Relaxed surfaces of Sc5Sb4S (I4/mmm)

Miller indices refer to the conventional cell with roughly a = 4.1 Å, c = 28.7 Å. A slab's termination, or an adsorbate's site, needn't be the most stable one. Unless it was free, the lattice is the bulk crystal's, which may come from another functional.

A (001) slab (1 S, 4 Sb and 5 Sc atoms), relaxed in RPBE with the first 6 atoms held:
10
Lattice="4.1332 0 0 0 4.1332 0 0 0 26.5996" pbc="T T F"
Sb 0 0 6.084
Sc 2.067 2.067 6.578
Sc 0 0 9.048
S 2.067 2.067 9.095
Sc 2.067 2.067 11.689
Sb 0 0 11.942
Sb 2.067 2.067 14.721
Sc 0 0 14.94
Sc 2.067 2.067 17.61
Sb 0 0 17.987

A (001) slab with N added as an adsorbate (1 N, 2 S, 8 Sb and 10 Sc atoms), relaxed in RPBE with the first 12 atoms held:
21
Lattice="4.1332 4.1332 0 -4.1332 4.1332 0 0 0 26.5996" pbc="T T F"
Sb 0 0 6.112
Sb 0 4.133 6.112
Sc -2.067 2.067 6.465
Sc 2.067 2.067 6.465
Sc 0 0 9.173
Sc 0 4.133 9.173
Sb -2.067 2.067 9.349
Sb 2.067 2.067 9.349
Sb 0 0 12.158
Sb 0 4.133 12.158
Sc -2.067 2.067 12.411
Sc 2.067 2.067 12.411
S -1.932 6.19 15.017
S 1.932 6.19 15.017
Sc 0 8.163 15.033
Sc 0 4.143 15.063
Sc -1.684 6.19 17.672
Sc 1.684 6.19 17.672
Sb 0 3.743 17.898
Sb 0 0.43 18.012
N 0 6.635 18.619

A (001) slab with N added as an adsorbate (1 N, 2 S, 8 Sb and 10 Sc atoms), relaxed in RPBE with the first 12 atoms held:
21
Lattice="4.1332 4.1332 0 -4.1332 4.1332 0 0 0 26.5996" pbc="T T F"
Sb 0 0 6.084
Sb 0 4.133 6.084
Sc -2.067 2.067 6.578
Sc 2.067 2.067 6.578
Sc 0 0 9.048
Sc 0 4.133 9.048
S -2.067 2.067 9.095
S 2.067 2.067 9.095
Sc -2.067 2.067 11.689
Sc 2.067 2.067 11.689
Sb 0 0 11.942
Sb 0 4.133 11.942
Sb -2.03 6.22 14.744
Sb 2.03 6.22 14.744
Sc 0 4.133 14.882
Sc 0 0.066 14.987
Sc -1.69 6.139 17.758
Sc 1.69 6.139 17.758
Sb 0 3.667 17.897
Sb 0 0.338 17.96
N 0 5.674 18.688

A (001) slab with N added as an adsorbate (1 N, 2 S, 8 Sb and 10 Sc atoms), relaxed in RPBE with the first 12 atoms held:
21
Lattice="4.1332 4.1332 0 -4.1332 4.1332 0 0 0 26.5996" pbc="T T F"
Sb 0 0 6.112
Sb 0 4.133 6.112
Sc -2.067 2.067 6.465
Sc 2.067 2.067 6.465
Sc 0 0 9.173
Sc 0 4.133 9.173
Sb -2.067 2.067 9.349
Sb 2.067 2.067 9.349
Sb 0 0 12.158
Sb 0 4.133 12.158
Sc -2.067 2.067 12.411
Sc 2.067 2.067 12.411
S -2.067 2.122 14.996
S -2.067 6.15 14.996
Sc 0.101 4.132 15.063
Sc 4.033 4.132 15.063
Sc -2.067 2.376 17.583
Sc -2.067 5.901 17.582
Sb 0.341 4.139 18.058
Sb 3.792 4.139 18.058
N -2.067 4.139 18.489

A (001) slab (2 S, 8 Sb and 10 Sc atoms), relaxed in RPBE with the first 12 atoms held:
20
Lattice="4.1332 4.1332 0 -4.1332 4.1332 0 0 0 26.5996" pbc="T T F"
Sb 0 0 6.112
Sb 0 4.133 6.112
Sc -2.067 2.067 6.465
Sc 2.067 2.067 6.465
Sc 0 0 9.173
Sc 0 4.133 9.173
Sb -2.067 2.067 9.349
Sb 2.067 2.067 9.349
Sb 0 0 12.158
Sb 0 4.133 12.158
Sc -2.067 2.067 12.411
Sc 2.067 2.067 12.411
S -2.062 2.065 15.004
S 2.062 2.065 15.004
Sc 0 0.016 15.052
Sc 0 4.125 15.053
Sc -2.061 6.194 17.522
Sc 2.061 6.194 17.522
Sb 0 4.128 18.016
Sb 0 8.261 18.015

A (001) slab with O added as an adsorbate (1 O, 4 S, 16 Sb and 20 Sc atoms), relaxed in RPBE with the first 24 atoms held:
41
Lattice="8.2665 0 0 0 8.2665 0 0 0 26.5996" pbc="T T F"
Sb 0 0 6.083
Sb 4.133 0 6.083
Sb 0 4.133 6.083
Sb 4.133 4.133 6.083
Sc 2.067 2.067 6.576
Sc 6.2 2.067 6.576
Sc 2.067 6.2 6.576
Sc 6.2 6.2 6.576
Sc 0 0 9.047
Sc 4.133 0 9.047
Sc 0 4.133 9.047
Sc 4.133 4.133 9.047
S 2.067 2.067 9.093
S 6.2 2.067 9.093
S 2.067 6.2 9.093
S 6.2 6.2 9.093
Sc 2.067 2.067 11.689
Sc 6.2 2.067 11.689
Sc 2.067 6.2 11.689
Sc 6.2 6.2 11.689
Sb 0 0 11.942
Sb 4.133 0 11.942
Sb 0 4.133 11.942
Sb 4.133 4.133 11.942
Sb 2.115 6.188 14.673
Sb 6.152 6.188 14.673
Sb 2.016 2.064 14.784
Sb 6.25 2.064 14.784
Sc 0 8.198 14.92
Sc 4.133 0.042 14.95
Sc 4.133 4.064 14.95
Sc 0 4.192 14.953
Sc 2.406 6.179 17.547
Sc 5.86 6.179 17.547
Sc 1.771 1.986 17.729
Sc 6.496 1.986 17.729
Sb 0 7.793 17.887
Sb 4.133 0.144 18.043
Sb 4.133 3.89 18.008
Sb 0 4.711 18.118
O 0 2.444 18.524

A (001) slab with O added as an adsorbate (1 O, 4 S, 16 Sb and 20 Sc atoms), relaxed in RPBE with the first 24 atoms held:
41
Lattice="8.2665 0 0 0 8.2665 0 0 0 26.5996" pbc="T T F"
Sb 0 0 6.083
Sb 4.133 0 6.083
Sb 0 4.133 6.083
Sb 4.133 4.133 6.083
Sc 2.067 2.067 6.576
Sc 6.2 2.067 6.576
Sc 2.067 6.2 6.576
Sc 6.2 6.2 6.576
Sc 0 0 9.047
Sc 4.133 0 9.047
Sc 0 4.133 9.047
Sc 4.133 4.133 9.047
S 2.067 2.067 9.093
S 6.2 2.067 9.093
S 2.067 6.2 9.093
S 6.2 6.2 9.093
Sc 2.067 2.067 11.689
Sc 6.2 2.067 11.689
Sc 2.067 6.2 11.689
Sc 6.2 6.2 11.689
Sb 0 0 11.942
Sb 4.133 0 11.942
Sb 0 4.133 11.942
Sb 4.133 4.133 11.942
Sb 6.2 2.12 14.674
Sb 6.2 6.15 14.678
Sb 2.067 2.015 14.774
Sb 2.067 6.256 14.773
Sc 4.201 0.002 14.944
Sc 8.199 0.002 14.944
Sc 0.059 4.135 14.944
Sc 4.074 4.135 14.944
Sc 6.2 2.442 17.551
Sc 6.2 5.856 17.559
Sc 2.067 1.8 17.715
Sc 2.067 6.495 17.714
Sb 4.697 0.016 18.006
Sb 7.703 0.016 18.006
Sb 0.199 4.148 18.024
Sb 3.934 4.148 18.024
O 2.067 0.014 18.534

A (001) slab with O added as an adsorbate (1 O, 4 S, 16 Sb and 20 Sc atoms), relaxed in RPBE with the first 16 atoms held:
41
Lattice="8.2665 0 0 0 8.2665 0 0 0 26.5996" pbc="T T F"
Sb 0 0 6.115
Sb 4.133 0 6.115
Sb 0 4.133 6.115
Sb 4.133 4.133 6.115
Sc 2.067 2.067 6.492
Sc 6.2 2.067 6.492
Sc 2.067 6.2 6.492
Sc 6.2 6.2 6.492
Sc 0 0 9.157
Sc 4.133 0 9.157
Sc 0 4.133 9.157
Sc 4.133 4.133 9.157
Sb 2.067 2.067 9.381
Sb 6.2 2.067 9.381
Sb 2.067 6.2 9.381
Sb 6.2 6.2 9.381
Sb 4.141 0 12.174
Sb 8.258 0 12.165
Sb 0.018 4.133 12.176
Sb 4.108 4.133 12.173
Sc 2.063 2.052 12.43
Sc 6.197 2.085 12.359
Sc 2.063 6.214 12.43
Sc 6.197 6.181 12.359
S 6.185 2.105 14.948
S 6.185 6.161 14.948
Sc 8.136 0 15.047
S 2.072 1.981 15.05
S 2.072 6.286 15.05
Sc 4.304 0 15.056
Sc 4.141 4.133 15.066
Sc 8.182 4.133 15.066
Sc 6.192 2.402 17.457
Sc 6.192 5.865 17.457
Sc 2.012 1.799 17.597
Sc 2.012 6.467 17.597
Sb 7.81 0 17.986
Sb 3.919 4.133 18.037
Sb 0.153 4.133 18.053
Sb 4.723 0 18.151
O 2.43 0 18.383

A (001) slab (4 S, 16 Sb and 20 Sc atoms), relaxed in RPBE with the first 24 atoms held:
40
Lattice="8.2665 0 0 0 8.2665 0 0 0 26.5996" pbc="T T F"
Sb 0 0 6.083
Sb 4.133 0 6.083
Sb 0 4.133 6.083
Sb 4.133 4.133 6.083
Sc 2.067 2.067 6.576
Sc 6.2 2.067 6.576
Sc 2.067 6.2 6.576
Sc 6.2 6.2 6.576
Sc 0 0 9.047
Sc 4.133 0 9.047
Sc 0 4.133 9.047
Sc 4.133 4.133 9.047
S 2.067 2.067 9.093
S 6.2 2.067 9.093
S 2.067 6.2 9.093
S 6.2 6.2 9.093
Sc 2.067 2.067 11.689
Sc 6.2 2.067 11.689
Sc 2.067 6.2 11.689
Sc 6.2 6.2 11.689
Sb 0 0 11.942
Sb 4.133 0 11.942
Sb 0 4.133 11.942
Sb 4.133 4.133 11.942
Sb 2.068 2.069 14.719
Sb 6.199 2.069 14.719
Sb 2.066 6.203 14.72
Sb 6.201 6.203 14.72
Sc 0 0.004 14.942
Sc 4.133 0.002 14.941
Sc 0 4.135 14.941
Sc 4.133 4.137 14.942
Sc 2.066 2.066 17.609
Sc 6.2 2.066 17.609
Sc 2.067 6.199 17.61
Sc 6.2 6.199 17.61
Sb 0 0 17.984
Sb 0 4.131 17.987
Sb 4.133 4.133 17.984
Sb 4.133 8.265 17.987
